Relaxed structures: Fm-3m LaN(100) on Pm-3m BaSnO3(100)

5 cells of LaN(100) on 4 of BaSnO3(100), with [031] along [010]; the film is strained by −1.4% and −1.4% in the plane and +1.2% along its normal. The learned potential PET-MAD placed the film on the substrate, for up to three pairs of terminations. DFT then relaxed up to 6 Å on each side of the interface, with the rest of the substrate held and the rest of the film rigid, and the same atoms of each slab alone.

The interface (20 Ba, 45 La, 45 N, 60 O and 20 Sn atoms), relaxed in r2SCAN+rVV10:
190
Lattice="8.2465 0 0 0 8.2465 0 0 0 56" pbc="T T F"
O 2.059 2.06 6.955
O 6.182 2.06 6.955
O 2.059 6.183 6.955
O 6.182 6.183 6.955
Ba 0.001 4.122 7.079
Ba 4.125 4.122 7.079
Ba 0.001 8.245 7.079
Ba 4.125 8.245 7.079
O 0 2.06 9.016
Sn 2.061 2.059 8.994
O 4.123 2.06 9.016
Sn 6.184 2.059 8.994
O 2.062 4.122 9.016
O 6.185 4.122 9.016
O 0 6.183 9.016
Sn 2.061 6.183 8.994
O 4.123 6.183 9.016
Sn 6.184 6.183 8.994
O 2.062 8.245 9.016
O 6.185 8.245 9.016
O 2.061 2.062 11.065
O 6.184 2.062 11.065
Ba 4.121 4.12 11.094
Ba 8.244 4.12 11.094
O 2.061 6.185 11.065
O 6.184 6.185 11.065
Ba 4.121 8.244 11.094
Ba 8.244 8.244 11.094
O 2.062 0 13.128
O 6.185 0 13.128
O 0 2.062 13.128
Sn 2.062 2.062 13.128
O 4.123 2.062 13.128
Sn 6.185 2.062 13.128
O 2.062 4.123 13.128
O 6.185 4.123 13.128
O 0 6.185 13.128
Sn 2.062 6.185 13.128
O 4.123 6.185 13.128
Sn 6.185 6.185 13.128
Ba 0 0 15.19
Ba 4.123 0 15.19
O 2.062 2.062 15.19
O 6.185 2.062 15.19
Ba 0 4.123 15.19
Ba 4.123 4.123 15.19
O 2.062 6.185 15.19
O 6.185 6.185 15.19
O 2.062 0 17.252
O 6.185 0 17.252
O 0 2.062 17.252
Sn 2.062 2.062 17.252
O 4.123 2.062 17.252
Sn 6.185 2.062 17.252
O 2.062 4.123 17.252
O 6.185 4.123 17.252
O 0 6.185 17.252
Sn 2.062 6.185 17.252
O 4.123 6.185 17.252
Sn 6.185 6.185 17.252
Ba 0 0 19.313
Ba 4.123 0 19.313
O 2.062 2.062 19.313
O 6.185 2.062 19.313
Ba 0 4.123 19.313
Ba 4.123 4.123 19.313
O 2.062 6.185 19.313
O 6.185 6.185 19.313
O 6.189 0.016 21.38
Sn 2.037 2.054 21.373
O 4.105 2.068 21.381
Sn 6.177 2.084 21.373
O 8.228 2.056 21.357
O 2.063 4.104 21.355
O 6.182 4.14 21.36
O 0.017 6.189 21.358
Sn 2.067 6.159 21.374
O 4.14 6.176 21.383
Sn 6.208 6.191 21.374
O 2.056 8.228 21.383
O 1.927 2.028 23.435
O 6.148 2.188 23.437
Ba 4.119 4.123 23.417
O 2.093 6.045 23.44
O 6.317 6.221 23.44
Ba 0 8.242 23.418
Ba 4.123 8.243 23.351
Ba 8.245 4.122 23.524
O 6.06 0.146 25.377
O 3.975 1.92 25.363
O 4.267 6.322 25.358
O 2.188 8.098 25.35
Sn 1.925 1.861 25.49
O 8.106 2.013 25.543
Sn 5.983 2.193 25.49
O 2.115 3.978 25.543
O 6.121 4.256 25.543
Sn 2.256 6.047 25.499
O 0.134 6.232 25.545
Sn 6.316 6.38 25.498
La 4.11 8.236 27.217
N 1.915 1.335 27.776
N 5.467 2.186 27.779
N 2.765 6.035 27.759
N 6.311 6.882 27.774
La 7.714 1.601 27.982
La 2.453 3.591 28.004
La 5.745 4.623 27.992
La 0.501 6.563 28.01
N 8.244 4.112 28.343
La 1.703 0.793 30.561
N 7.47 1.527 30.601
La 4.929 2.365 30.554
N 2.553 3.332 30.617
N 5.672 4.865 30.606
La 3.272 5.809 30.577
N 0.762 6.656 30.619
La 6.504 7.383 30.565
La 8.217 4.08 30.697
N 4.114 8.219 30.795
N 1.63 0.791 33.258
La 7.403 1.615 33.258
N 4.929 2.44 33.258
La 2.455 3.265 33.258
N 8.228 4.09 33.258
La 5.754 4.914 33.258
N 3.28 5.739 33.258
La 0.806 6.564 33.258
N 6.578 7.388 33.258
La 4.104 8.213 33.258
La 1.63 0.791 35.934
N 7.403 1.615 35.934
La 4.929 2.44 35.934
N 2.455 3.265 35.934
La 8.228 4.09 35.934
N 5.754 4.914 35.934
La 3.28 5.739 35.934
N 0.806 6.564 35.934
La 6.578 7.388 35.934
N 4.104 8.213 35.934
N 1.63 0.791 38.61
La 7.403 1.615 38.61
N 4.929 2.44 38.61
La 2.455 3.265 38.61
N 8.228 4.09 38.61
La 5.754 4.914 38.61
N 3.28 5.739 38.61
La 0.806 6.564 38.61
N 6.578 7.388 38.61
La 4.104 8.213 38.61
La 1.63 0.791 41.286
N 7.403 1.615 41.286
La 4.929 2.44 41.286
N 2.455 3.265 41.286
La 8.228 4.09 41.286
N 5.754 4.914 41.286
La 3.28 5.739 41.286
N 0.806 6.564 41.286
La 6.578 7.388 41.286
N 4.104 8.213 41.286
N 1.63 0.791 43.962
La 7.403 1.615 43.962
N 4.929 2.44 43.962
La 2.455 3.265 43.962
N 8.228 4.09 43.962
La 5.754 4.914 43.962
N 3.28 5.739 43.962
La 0.806 6.564 43.962
N 6.578 7.388 43.962
La 4.104 8.213 43.962
La 1.632 0.789 46.573
La 4.93 2.438 46.573
La 8.229 4.088 46.573
La 3.281 5.737 46.573
La 6.58 7.386 46.573
N 7.404 1.618 46.657
N 2.456 3.268 46.657
N 5.755 4.917 46.657
N 0.807 6.566 46.657
N 4.105 8.215 46.657
N 1.636 0.785 49.028
N 4.934 2.434 49.028
N 8.233 4.084 49.028
N 3.285 5.733 49.028
N 6.584 7.382 49.028
La 7.405 1.614 49.132
La 2.457 3.263 49.132
La 5.755 4.913 49.132
La 0.807 6.562 49.132
La 4.106 8.211 49.132

The strained slab of Fm-3m LaN(100) alone (45 La and 45 N atoms), relaxed in r2SCAN+rVV10:
90
Lattice="8.2465 0 0 0 8.2465 0 0 0 34.56" pbc="T T F"
La 7.383 1.596 6.622
La 2.435 3.245 6.622
La 5.733 4.895 6.622
La 0.786 6.544 6.622
La 4.084 8.193 6.622
N 1.628 0.773 6.79
N 4.926 2.423 6.79
N 8.225 4.072 6.79
N 3.277 5.721 6.79
N 6.576 7.371 6.79
N 7.387 1.598 9.102
N 2.439 3.247 9.102
N 5.737 4.896 9.102
N 0.79 6.546 9.102
N 4.088 8.195 9.102
La 1.614 0.771 9.208
La 4.913 2.421 9.208
La 8.211 4.07 9.208
La 3.263 5.72 9.208
La 6.562 7.369 9.208
N 1.615 0.772 11.928
La 7.388 1.597 11.928
N 4.914 2.421 11.928
La 2.44 3.246 11.928
N 8.212 4.071 11.928
La 5.738 4.895 11.928
N 3.264 5.72 11.928
La 0.79 6.545 11.928
N 6.563 7.369 11.928
La 4.089 8.194 11.928
La 1.615 0.772 14.604
N 7.388 1.597 14.604
La 4.914 2.421 14.604
N 2.44 3.246 14.604
La 8.212 4.071 14.604
N 5.738 4.895 14.604
La 3.264 5.72 14.604
N 0.79 6.545 14.604
La 6.563 7.369 14.604
N 4.089 8.194 14.604
N 1.615 0.772 17.28
La 7.388 1.597 17.28
N 4.914 2.421 17.28
La 2.44 3.246 17.28
N 8.212 4.071 17.28
La 5.738 4.895 17.28
N 3.264 5.72 17.28
La 0.79 6.545 17.28
N 6.563 7.369 17.28
La 4.089 8.194 17.28
La 1.615 0.772 19.956
N 7.388 1.597 19.956
La 4.914 2.421 19.956
N 2.44 3.246 19.956
La 8.212 4.071 19.956
N 5.738 4.895 19.956
La 3.264 5.72 19.956
N 0.79 6.545 19.956
La 6.563 7.369 19.956
N 4.089 8.194 19.956
N 1.615 0.772 22.632
La 7.388 1.597 22.632
N 4.914 2.421 22.632
La 2.44 3.246 22.632
N 8.212 4.071 22.632
La 5.738 4.895 22.632
N 3.264 5.72 22.632
La 0.79 6.545 22.632
N 6.563 7.369 22.632
La 4.089 8.194 22.632
La 1.617 0.77 25.244
La 4.915 2.42 25.244
La 8.214 4.069 25.244
La 3.266 5.718 25.244
La 6.564 7.367 25.244
N 7.388 1.599 25.327
N 2.441 3.249 25.327
N 5.739 4.898 25.327
N 0.791 6.547 25.327
N 4.09 8.197 25.327
N 1.621 0.766 27.699
N 4.919 2.416 27.699
N 8.218 4.065 27.699
N 3.27 5.714 27.699
N 6.569 7.364 27.699
La 7.389 1.595 27.802
La 2.441 3.244 27.802
La 5.74 4.894 27.802
La 0.792 6.543 27.802
La 4.091 8.192 27.802

The interface (20 Ba, 45 La, 45 N, 60 O and 20 Sn atoms), relaxed in r2SCAN+rVV10:
190
Lattice="8.2465 0 0 0 8.2465 0 0 0 56" pbc="T T F"
O 4.122 2.059 6.832
O 8.245 2.059 6.832
O 2.064 4.122 6.832
O 6.187 4.122 6.832
O 4.122 6.182 6.832
O 8.245 6.182 6.832
O 2.064 8.245 6.832
O 6.187 8.245 6.832
Sn 2.06 2.06 6.851
Sn 6.183 2.06 6.851
Sn 2.06 6.184 6.851
Sn 6.183 6.184 6.851
Ba 4.122 4.12 8.823
Ba 8.245 4.12 8.823
Ba 4.122 8.243 8.823
Ba 8.245 8.243 8.823
O 2.062 2.061 8.877
O 6.185 2.061 8.877
O 2.062 6.184 8.877
O 6.185 6.184 8.877
O 0.001 2.061 10.933
Sn 2.062 2.06 10.939
O 4.124 2.061 10.933
Sn 6.186 2.06 10.939
O 2.064 4.122 10.933
O 6.187 4.122 10.933
O 0.001 6.184 10.933
Sn 2.062 6.183 10.939
O 4.124 6.184 10.933
Sn 6.186 6.183 10.939
O 2.064 8.245 10.933
O 6.187 8.245 10.933
Ba 0 0 12.993
Ba 4.123 0 12.993
O 2.062 2.062 12.993
O 6.185 2.062 12.993
Ba 0 4.123 12.993
Ba 4.123 4.123 12.993
O 2.062 6.185 12.993
O 6.185 6.185 12.993
O 2.062 0 15.055
O 6.185 0 15.055
O 0 2.062 15.055
Sn 2.062 2.062 15.055
O 4.123 2.062 15.055
Sn 6.185 2.062 15.055
O 2.062 4.123 15.055
O 6.185 4.123 15.055
O 0 6.185 15.055
Sn 2.062 6.185 15.055
O 4.123 6.185 15.055
Sn 6.185 6.185 15.055
Ba 0 0 17.116
Ba 4.123 0 17.116
O 2.062 2.062 17.116
O 6.185 2.062 17.116
Ba 0 4.123 17.116
Ba 4.123 4.123 17.116
O 2.062 6.185 17.116
O 6.185 6.185 17.116
O 2.062 0 19.178
O 6.185 0 19.178
O 0 2.062 19.178
Sn 2.062 2.062 19.178
O 4.123 2.062 19.178
Sn 6.185 2.062 19.178
O 2.062 4.123 19.178
O 6.185 4.123 19.178
O 0 6.185 19.178
Sn 2.062 6.185 19.178
O 4.123 6.185 19.178
Sn 6.185 6.185 19.178
O 6.179 2.028 21.239
O 2.092 2.055 21.235
Ba 4.124 4.12 21.202
Ba 8.245 4.119 21.204
O 2.063 6.209 21.236
O 6.158 6.188 21.239
Ba 4.125 8.244 21.205
Ba 8.245 8.242 21.202
O 0.019 2.028 23.223
O 2.084 4.139 23.224
O 6.161 4.095 23.233
O 8.22 6.202 23.237
O 2.078 0.013 23.305
O 4.147 2.035 23.32
Sn 6.212 2.042 23.313
Sn 2.072 2.08 23.303
Sn 6.172 6.15 23.314
Sn 2.035 6.188 23.305
O 4.104 6.19 23.316
O 6.167 8.216 23.333
Ba 8.237 0.005 25.182
Ba 0.021 4.136 25.205
Ba 4.14 4.073 25.181
Ba 4.097 8.197 25.156
O 2.08 2.192 25.341
O 1.926 6.215 25.348
O 6.334 2.046 25.362
O 6.151 6.028 25.372
La 7.239 1.815 28.135
La 5.815 5.258 28.108
La 2.432 3.236 28.192
N 0.031 4.229 28.239
La 1.01 6.679 28.184
N 1.692 0.85 28.425
N 4.899 2.694 28.4
N 3.449 5.988 28.41
N 6.647 7.638 28.394
La 4.13 0.142 28.472
N 2.441 3.362 30.706
N 0.892 6.676 30.726
N 4.134 0.123 30.803
N 7.37 1.81 30.751
La 4.966 2.669 30.843
La 8.245 4.246 30.767
N 5.821 5.128 30.805
La 3.325 5.846 30.843
La 6.663 7.546 30.839
La 1.596 0.944 30.851
La 4.138 0.128 33.541
N 1.664 0.953 33.541
La 7.436 1.778 33.541
N 4.962 2.602 33.541
La 2.488 3.427 33.541
N 0.014 4.252 33.541
La 5.787 5.076 33.541
N 3.313 5.901 33.541
La 0.839 6.726 33.541
N 6.612 7.55 33.541
N 4.138 0.128 36.217
La 1.664 0.953 36.217
N 7.436 1.778 36.217
La 4.962 2.602 36.217
N 2.488 3.427 36.217
La 0.014 4.252 36.217
N 5.787 5.076 36.217
La 3.313 5.901 36.217
N 0.839 6.726 36.217
La 6.612 7.55 36.217
La 4.138 0.128 38.892
N 1.664 0.953 38.892
La 7.436 1.778 38.892
N 4.962 2.602 38.892
La 2.488 3.427 38.892
N 0.014 4.252 38.892
La 5.787 5.076 38.892
N 3.313 5.901 38.892
La 0.839 6.726 38.892
N 6.612 7.55 38.892
N 4.138 0.128 41.569
La 1.664 0.953 41.569
N 7.436 1.778 41.569
La 4.962 2.602 41.569
N 2.488 3.427 41.569
La 0.014 4.252 41.569
N 5.787 5.076 41.569
La 3.313 5.901 41.569
N 0.839 6.726 41.569
La 6.612 7.55 41.569
La 4.138 0.128 44.244
N 1.664 0.953 44.244
La 7.436 1.778 44.244
N 4.962 2.602 44.244
La 2.488 3.427 44.244
N 0.014 4.252 44.244
La 5.787 5.076 44.244
N 3.313 5.901 44.244
La 0.839 6.726 44.244
N 6.612 7.55 44.244
N 4.139 0.131 46.939
La 1.665 0.951 46.856
N 7.437 1.78 46.939
La 4.964 2.6 46.856
N 2.489 3.429 46.939
La 0.016 4.25 46.856
N 5.788 5.079 46.939
La 3.314 5.899 46.856
N 0.84 6.728 46.939
La 6.613 7.548 46.856
N 1.669 0.947 49.311
N 4.968 2.596 49.311
N 0.02 4.246 49.311
N 3.319 5.895 49.311
N 6.617 7.545 49.311
La 4.139 0.127 49.415
La 7.438 1.776 49.415
La 2.49 3.425 49.415
La 5.789 5.075 49.415
La 0.841 6.724 49.415
